Relaxed point defects in WN18 (P-3)

Each is one defect in a periodic cell, named by the atoms that it adds and removes. Nearby atoms may have rearranged, and its site needn't be the most stable one. Unless it was free, the lattice is the bulk crystal's, which may come from another functional.

N in place of one W atom (N109W5, charge +1, atomic moments summing to 1.4 μB), loosely relaxed in r2SCAN+rVV10:
114
Lattice="9.2773 0 -7.2616 -4.6387 8.0344 -7.2616 4.6387 8.0344 7.2616" pbc="T T T"
N 7.809 4.759 -8.63
N 5.393 6.592 -8.566
N -0.342 6.914 -8.476
N 2.644 7.937 -8.537
N 5.499 9.691 -8.481
N 6.068 12.812 -8.515
N 4.54 4.405 -8.384
N 4.986 5.526 -8.448
N 2.033 8.898 -8.421
N 6.64 9.74 -8.41
N 7.856 9.756 -8.397
N 1.408 9.934 -8.354
W 4.655 2.757 -7.302
W 9.232 10.678 -7.313
N 8.736 5.767 -6.698
N 7.783 6.577 -6.522
N -1.522 6.133 -6.173
N -2.182 7.15 -6.162
N 6.984 7.295 -6.155
N 4.599 11.788 -6.179
N 6.033 14.238 -6.201
N 9.38 2.945 -6.063
N 3.174 3.314 -6.059
N 5.886 3.79 -6.093
N 1.316 6.207 -6.119
N -2.83 8.093 -6.084
N 9.54 9.142 -6.05
N 0.205 9.174 -6.054
N 4.077 10.697 -6.105
N 7.729 11.187 -6.095
N 1.294 11.717 -6.069
N 7.243 14.2 -6.13
N 2.52 6.293 -5.999
N 3.619 9.655 -5.975
N 8.381 14.202 -6.006
N 8.718 1.981 -5.879
N 3.649 6.409 -5.835
N 8.061 1.018 -5.696
N 7.239 10.718 -5.091
N 5.34 0.996 -4.961
N 2.724 3.018 -4.979
N 5.822 4.361 -5.027
N 0.669 8.887 -4.98
N 10.055 9.092 -4.955
N 1.227 12.237 -4.979
N 10.42 12.255 -4.994
N -1.851 10.949 -4.945
N 6.734 10.319 -4.138
N 2.236 2.783 -3.962
N 5.825 4.928 -4.025
N 1.097 8.532 -3.968
N -2.301 10.582 -3.953
N 1.21 12.758 -3.955
N 10.471 12.8 -3.979
N 5.747 0.735 -3.918
N 10.55 8.992 -3.924
N 8.034 7.284 -3.381
N -1.74 7.322 -3.334
N 6.946 13.411 -3.32
N 8.174 3.1 -3.213
N -0.876 3.303 -3.162
N 11.803 5.58 -3.181
N 3.62 11.13 -3.218
N 3.149 15.434 -3.218
N 2.282 5.468 -2.839
N -1.071 7.058 -2.455
N 8.51 7.087 -2.352
N 8.121 3.741 -2.259
N -1.068 4.034 -2.312
N 6.496 13.16 -2.292
N 11.244 5.214 -2.244
N 3.542 11.738 -2.247
N 3.7 15.168 -2.245
N 1.564 5.297 -1.975
N -0.258 6.975 -1.5
N 0.873 1.705 -1.307
N 8.004 4.398 -1.251
N 5.648 6.494 -1.296
N 9.018 6.94 -1.264
N 5.556 9.706 -1.274
N 0.899 14.433 -1.337
N 2.006 1.831 -1.17
N 5.157 5.468 -1.171
N 2.773 7.97 -1.215
N 12.022 8.053 -1.235
N 6.69 9.834 -1.178
N 3.396 12.359 -1.218
N 6.084 12.86 -1.195
N 0.443 13.39 -1.216
N 3.207 1.927 -1.083
N 4.599 4.392 -1.093
N 2.094 8.89 -1.147
N 11.398 9.01 -1.149
N 1.406 9.885 -1.123
N 7.897 9.931 -1.122
N 10.763 10.044 -1.112
N -0.076 12.297 -1.139
N 0.963 4.955 -0.915
N -0.327 5.612 -0.849
W 4.646 2.743 -0.014
W 9.24 5.386 -0.011
W 4.584 13.395 0.01
N 7.848 6.244 1.074
N 4.623 11.766 1.127
N 7.267 7.305 1.152
N 9.56 9.238 1.186
N 4.103 10.674 1.193
N 1.158 11.718 1.189
N 3.216 3.335 1.267
N 6.687 8.284 1.28
N 3.646 9.629 1.319
N 2.089 6.72 1.412
N 4.437 6.48 1.497
N 3.264 6.599 1.455

N in place of one W atom (N109W5, charge -1), loosely relaxed in r2SCAN+rVV10:
114
Lattice="9.2773 0 -7.2616 -4.6387 8.0344 -7.2616 4.6387 8.0344 7.2616" pbc="T T T"
N 5.224 6.511 -8.6
N 6.156 12.806 -8.578
N 4.878 5.425 -8.471
N -0.323 6.948 -8.455
N 2.648 7.901 -8.467
N 5.533 9.667 -8.518
N 4.497 4.281 -8.399
N 7.584 4.845 -8.365
N 2.019 8.856 -8.398
N 6.665 9.813 -8.427
N 1.374 9.88 -8.386
N 7.87 9.931 -8.39
N 8.448 5.766 -7.632
W -0.054 5.404 -7.204
N 7.817 6.029 -6.391
N 7.13 7.075 -6.344
N 6.085 14.219 -6.272
N 8.235 1.38 -6.201
N -1.521 6.18 -6.16
N 4.725 11.746 -6.208
N 3.138 3.172 -6.101
N 5.846 3.649 -6.107
N 1.332 6.253 -6.097
N -2.168 7.206 -6.095
N 6.56 8.03 -6.084
N 0.28 9.135 -6.058
N 9.525 9.112 -6.136
N 4.141 10.689 -6.115
N 1.3 11.739 -6.092
N 7.287 14.288 -6.139
N 8.822 2.388 -5.98
N 2.534 6.269 -5.956
N -2.799 8.156 -5.976
N 3.624 9.675 -5.971
N 7.819 11.26 -6.017
N 8.414 14.388 -5.951
N 9.403 3.395 -5.762
N 3.665 6.32 -5.773
N 5.493 0.847 -5.058
N 5.846 4.233 -5.054
N 10.127 8.767 -5.149
N 2.794 2.899 -4.976
N 0.726 8.961 -4.95
N 7.352 10.847 -4.981
N 1.221 12.254 -5.001
N -1.858 10.874 -4.91
N 10.48 12.193 -4.929
N 10.677 8.386 -4.212
N 5.996 0.561 -4.066
N 5.905 4.814 -4.062
N 6.859 10.496 -4.003
N 1.199 12.775 -3.975
N 2.404 2.676 -3.915
N 1.15 8.713 -3.908
N -2.354 10.52 -3.937
N 10.493 12.713 -3.901
N 11.682 5.481 -3.384
N 7.936 7.343 -3.357
N -1.547 7.235 -3.284
N 6.93 13.511 -3.279
N 3.279 15.434 -3.263
N 8.116 2.891 -3.169
N 3.687 11.231 -3.218
N 1.889 5.582 -2.99
N -0.684 3.593 -2.855
N 11.225 5.154 -2.381
N 8.472 7.091 -2.371
N 8.145 3.587 -2.255
N 6.489 13.227 -2.254
N 3.781 15.182 -2.259
N -1.161 7.091 -2.216
N 3.576 11.808 -2.229
N -1.062 4.221 -1.977
N 1.89 5.409 -1.856
N 12.027 7.971 -1.425
N 2.905 8.163 -1.388
N 0.859 1.61 -1.321
N 8.105 4.313 -1.284
N 5.753 6.407 -1.307
N 9.05 6.896 -1.327
N 11.391 8.91 -1.28
N 0.994 14.507 -1.312
N 5.246 5.383 -1.197
N 2.183 9.038 -1.231
N 5.525 9.754 -1.189
N 10.726 9.924 -1.194
N 3.394 12.392 -1.185
N 6.087 12.893 -1.164
N 0.518 13.476 -1.161
N 1.978 1.78 -1.139
N 4.665 4.323 -1.137
N -0.622 7.04 -1.101
N 6.669 9.79 -1.141
N 7.88 9.793 -1.137
N 1.453 9.999 -1.133
N -0.025 12.4 -1.055
N 3.18 1.904 -1.026
N 1.859 4.955 -0.697
W 9.314 5.338 -0.085
W 9.299 10.664 -0.068
W 4.628 2.699 -0.004
W 0.009 10.733 -0.02
N 1.836 6.002 0.31
N 2.971 6.156 0.804
N 7.898 6.143 1.024
N 7.258 7.164 1.124
N 9.587 9.114 1.149
N 1.26 11.673 1.245
N 4.651 11.821 1.176
N 3.261 3.254 1.324
N 6.624 8.108 1.274
N 4.154 10.724 1.289
N 3.929 6.431 1.363
N 3.714 9.676 1.446

N in place of one W atom (N109W5, charge -3), loosely relaxed in r2SCAN+rVV10:
114
Lattice="9.2773 0 -7.2616 -4.6387 8.0344 -7.2616 4.6387 8.0344 7.2616" pbc="T T T"
N 5.54 9.758 -8.657
N 5.532 6.649 -8.645
N 6.127 12.836 -8.647
N 8.092 4.573 -8.474
N -0.3 6.911 -8.463
N 2.651 8.055 -8.497
N 1.962 8.972 -8.45
N 6.664 9.719 -8.453
N 1.253 9.951 -8.458
N 5.204 5.574 -8.403
N 7.868 9.66 -8.321
N 4.804 4.444 -8.236
W 4.773 2.744 -7.285
W 9.25 10.567 -7.285
W 0.021 5.355 -7.225
N 8.318 1.352 -6.259
N 6.246 8.19 -6.273
N 4.656 11.756 -6.309
N 6.044 14.213 -6.3
N 4.081 10.696 -6.197
N 7.731 11.31 -6.166
N 1.295 11.759 -6.18
N 7.249 14.256 -6.193
N 3.216 3.266 -6.066
N -1.426 6.119 -6.122
N 1.41 6.234 -6.135
N 0.233 9.182 -6.074
N 2.617 6.299 -6.035
N -2.092 7.129 -6.032
N 6.732 7.15 -5.972
N 3.575 9.68 -6.033
N 8.383 14.337 -6.034
N 9.011 2.258 -5.929
N 5.93 3.553 -5.903
N 3.751 6.391 -5.875
N -2.743 8.062 -5.883
N 9.397 9.186 -5.883
N 7.212 6.114 -5.681
N 9.702 3.156 -5.606
N 5.445 0.808 -5.12
N 7.247 10.964 -5.113
N 1.213 12.36 -5.133
N 2.804 2.895 -4.995
N 0.756 9 -5.002
N 10.413 12.211 -5.016
N 5.721 4.035 -4.818
N 9.934 9.087 -4.808
N -1.655 10.991 -4.786
N 5.945 0.514 -4.127
N 6.74 10.684 -4.118
N 1.194 12.949 -4.144
N 2.348 2.581 -3.982
N 1.253 8.752 -3.991
N 10.403 12.748 -3.994
N 5.562 4.512 -3.786
N 10.437 8.943 -3.787
N -1.961 10.631 -3.741
N 8.059 2.896 -3.229
N -0.872 3.25 -3.174
N 2.212 5.61 -3.16
N -1.323 7.174 -3.175
N 7.726 7.644 -3.213
N 3.515 11.157 -3.223
N 7.172 13.583 -3.21
N 3.243 15.418 -3.237
N 11.354 5.232 -2.353
N 8.088 3.612 -2.33
N -0.976 3.938 -2.265
N 8.343 7.262 -2.321
N 1.672 5.193 -2.241
N -0.719 6.891 -2.245
N 3.518 11.742 -2.231
N 6.653 13.262 -2.233
N 3.769 15.155 -2.246
N 8.044 4.358 -1.378
N 5.68 6.385 -1.363
N 9.023 6.927 -1.377
N 2.998 7.978 -1.38
N 0.759 1.437 -1.345
N 11.96 7.946 -1.345
N 5.644 9.773 -1.255
N 1.008 14.306 -1.255
N 1.227 4.72 -1.176
N 5.082 5.427 -1.188
N -0.111 6.731 -1.167
N 11.426 8.943 -1.184
N 6.783 9.906 -1.193
N 7.986 10.023 -1.19
N 0.013 12.17 -1.205
N 3.451 12.335 -1.181
N 6.159 12.873 -1.202
N 0.532 13.263 -1.204
N 1.852 1.706 -1.113
N 4.43 4.409 -1.081
N 2.218 8.786 -1.136
N 10.868 10.017 -1.092
N 3.03 1.937 -0.957
N 1.427 9.688 -0.971
N -0.027 5.337 -0.746
W 9.279 5.353 -0.17
W 4.525 2.762 -0.023
N 7.859 6.159 0.961
N 3.942 6.531 1.01
N 7.225 7.185 1.065
N 9.54 9.084 1.088
N 4.731 11.746 1.136
N 6.594 8.131 1.219
N 4.162 10.676 1.214
N 1.214 11.688 1.161
N 2.784 6.633 1.253
N 3.655 9.655 1.347
N 3.264 3.36 1.375
N 1.634 6.736 1.489
N 2.679 5.589 3.997

N in place of one W atom (N109W5, charge +2, atomic moments summing to 2.1 μB), loosely relaxed in r2SCAN+rVV10:
114
Lattice="9.2773 0 -7.2616 -4.6387 8.0344 -7.2616 4.6387 8.0344 7.2616" pbc="T T T"
N 7.954 4.81 -8.644
N 2.619 7.994 -8.608
N 6.006 12.758 -8.554
N 5.426 6.631 -8.54
N -0.361 6.907 -8.482
N 1.994 8.945 -8.472
N 5.531 9.705 -8.463
N 4.543 4.452 -8.4
N 5.008 5.567 -8.445
N 6.672 9.767 -8.393
N 7.888 9.812 -8.382
N 1.354 9.971 -8.386
W 4.635 2.789 -7.35
W 9.25 10.677 -7.244
N 9.022 5.864 -6.81
N 7.911 6.411 -6.549
N 6.012 14.245 -6.28
N 9.323 2.957 -6.244
N -1.52 6.116 -6.164
N 1.329 6.226 -6.16
N -2.166 7.144 -6.175
N 4.527 11.841 -6.164
N 7.22 14.203 -6.182
N 3.172 3.317 -6.084
N 5.869 3.785 -6.111
N 2.535 6.322 -6.066
N 6.991 6.92 -6.12
N -2.8 8.097 -6.123
N 4.034 10.733 -6.108
N 7.733 11.191 -6.061
N 1.263 11.761 -6.106
N 8.71 1.986 -5.953
N 9.368 9.055 -5.965
N 0.2 9.216 -6.049
N 3.602 9.679 -5.994
N 8.354 14.207 -6.026
N 3.665 6.444 -5.919
N 8.101 1.016 -5.668
N 7.19 10.729 -5.078
N 5.341 1.017 -5.042
N 2.735 3.068 -4.988
N 5.748 4.309 -5.026
N 10.061 8.777 -5.027
N 0.681 8.951 -4.976
N -1.931 10.979 -4.96
N 1.199 12.282 -5.018
N 10.411 12.21 -4.894
N 6.637 10.34 -4.151
N 10.69 8.443 -4.11
N 5.736 0.779 -3.99
N 2.253 2.878 -3.958
N 5.69 4.837 -4.005
N 1.127 8.621 -3.964
N -2.424 10.632 -3.981
N 1.186 12.816 -3.998
N 10.455 12.801 -3.907
N -1.801 7.332 -3.352
N 7.928 7.37 -3.358
N 6.901 13.401 -3.369
N 8.186 3.16 -3.258
N -0.818 3.329 -3.182
N 3.497 11.06 -3.182
N 3.173 15.457 -3.239
N 2.321 5.676 -3.099
N -1.053 7.103 -2.527
N 8.434 7.137 -2.353
N 8.127 3.777 -2.291
N -0.976 4.072 -2.336
N 6.465 13.155 -2.334
N 3.705 15.175 -2.26
N 1.671 5.444 -2.199
N 3.473 11.689 -2.22
N 11.375 5.206 -2.113
N -0.177 7.049 -1.63
N 0.849 1.665 -1.383
N 8.002 4.412 -1.267
N 5.628 6.496 -1.295
N 8.984 6.951 -1.29
N 5.527 9.7 -1.25
N 0.974 14.426 -1.324
N 1.973 1.811 -1.21
N 5.112 5.482 -1.17
N 12.02 8.111 -1.185
N 11.388 9.065 -1.175
N 6.66 9.85 -1.188
N 7.867 9.972 -1.168
N 10.741 10.094 -1.205
N 3.38 12.333 -1.199
N 6.064 12.857 -1.233
N 0.546 13.379 -1.158
N 3.169 1.927 -1.08
N 4.528 4.42 -1.091
N 1.139 5.055 -1.117
N -0.163 5.68 -0.966
N 2.755 7.857 -0.996
N 0.037 12.283 -1.049
N 2.097 8.793 -0.945
N 1.437 9.808 -0.937
W 4.594 2.753 -0.028
W 9.156 5.433 -0.001
W 4.582 13.393 -0.002
N 7.79 6.288 1.079
N 9.57 9.237 1.095
N 4.657 11.764 1.129
N 7.22 7.357 1.173
N 4.137 10.676 1.226
N 3.181 3.356 1.268
N 6.654 8.338 1.322
N 1.164 11.605 1.324
N 3.677 9.636 1.383
N 4.329 6.564 1.525
N 3.213 6.44 1.852
N 2.08 6.272 2.2
N 2.874 5.591 4.376

N in place of one W atom (N109W5, charge -2, atomic moments summing to 0.6 μB), loosely relaxed in r2SCAN+rVV10:
114
Lattice="9.2773 0 -7.2616 -4.6387 8.0344 -7.2616 4.6387 8.0344 7.2616" pbc="T T T"
N 5.562 6.602 -8.629
N 5.542 9.719 -8.62
N 6.116 12.815 -8.608
N 8.108 4.571 -8.501
N -0.305 6.905 -8.477
N 2.658 8.045 -8.508
N 1.974 8.964 -8.453
N 1.275 9.952 -8.451
N 5.196 5.535 -8.421
N 6.671 9.713 -8.442
N 4.761 4.415 -8.279
N 7.878 9.682 -8.325
W 4.748 2.734 -7.285
W 9.263 10.585 -7.279
W 0.009 5.354 -7.238
N 4.653 11.751 -6.288
N 6.039 14.207 -6.271
N 8.212 1.487 -6.17
N 4.087 10.686 -6.187
N 1.268 11.74 -6.157
N 7.244 14.258 -6.174
N 3.197 3.262 -6.069
N -1.438 6.122 -6.143
N 1.394 6.236 -6.148
N 2.602 6.301 -6.065
N -2.102 7.133 -6.06
N 6.407 8.259 -6.137
N 0.235 9.169 -6.085
N 7.757 11.29 -6.14
N 3.588 9.664 -6.036
N 8.379 14.343 -6.028
N 8.915 2.407 -5.914
N 5.904 3.6 -5.929
N 3.737 6.394 -5.928
N 6.879 7.193 -5.914
N -2.754 8.067 -5.919
N 9.449 9.175 -5.902
N 9.618 3.321 -5.658
N 7.343 6.129 -5.693
N 5.433 0.824 -5.09
N 7.276 10.967 -5.078
N 1.211 12.322 -5.098
N 2.777 2.888 -5.001
N 0.76 8.99 -5.013
N 10.412 12.228 -5.018
N 5.697 4.093 -4.847
N 9.99 9.077 -4.829
N -1.715 10.931 -4.824
N 5.922 0.52 -4.095
N 6.771 10.708 -4.078
N 1.218 12.893 -4.1
N 2.316 2.569 -3.993
N 1.26 8.746 -4.002
N 10.391 12.774 -4.003
N 5.538 4.579 -3.819
N 10.498 8.934 -3.809
N -2.042 10.56 -3.788
N 8.038 2.908 -3.199
N -0.896 3.251 -3.209
N 2.242 5.604 -3.21
N -1.339 7.176 -3.213
N 7.759 7.658 -3.179
N 3.549 11.145 -3.232
N 7.152 13.601 -3.216
N 3.231 15.417 -3.245
N 8.071 3.624 -2.301
N -0.98 3.939 -2.299
N 1.689 5.193 -2.297
N 11.352 5.2 -2.312
N -0.72 6.889 -2.295
N 8.37 7.268 -2.286
N 3.76 15.151 -2.258
N 3.534 11.736 -2.244
N 6.637 13.271 -2.24
N 0.778 1.482 -1.351
N 2.956 7.964 -1.368
N 8.03 4.368 -1.348
N 5.649 6.403 -1.343
N 9.042 6.926 -1.34
N 11.986 7.959 -1.318
N 5.63 9.767 -1.257
N 1.003 14.323 -1.259
N 1.237 4.722 -1.233
N 5.079 5.426 -1.184
N -0.097 6.726 -1.225
N 2.202 8.801 -1.155
N 11.424 8.943 -1.175
N 6.768 9.891 -1.187
N 7.974 9.992 -1.172
N 0.002 12.19 -1.189
N 3.45 12.337 -1.199
N 6.148 12.875 -1.209
N 0.527 13.281 -1.199
N 1.882 1.717 -1.144
N 4.449 4.393 -1.084
N 10.842 10.005 -1.091
N 3.067 1.918 -1.003
N 1.435 9.726 -1.011
N -0.01 5.337 -0.793
W 9.275 5.35 -0.135
W 4.537 2.746 -0.027
N 7.855 6.152 0.982
N 3.953 6.413 1.131
N 7.219 7.179 1.076
N 9.541 9.111 1.114
N 4.714 11.751 1.123
N 6.588 8.126 1.217
N 4.159 10.675 1.198
N 1.224 11.694 1.165
N 3.229 3.313 1.347
N 2.786 6.53 1.304
N 3.665 9.647 1.326
N 1.625 6.649 1.476
N 2.688 5.543 4.04
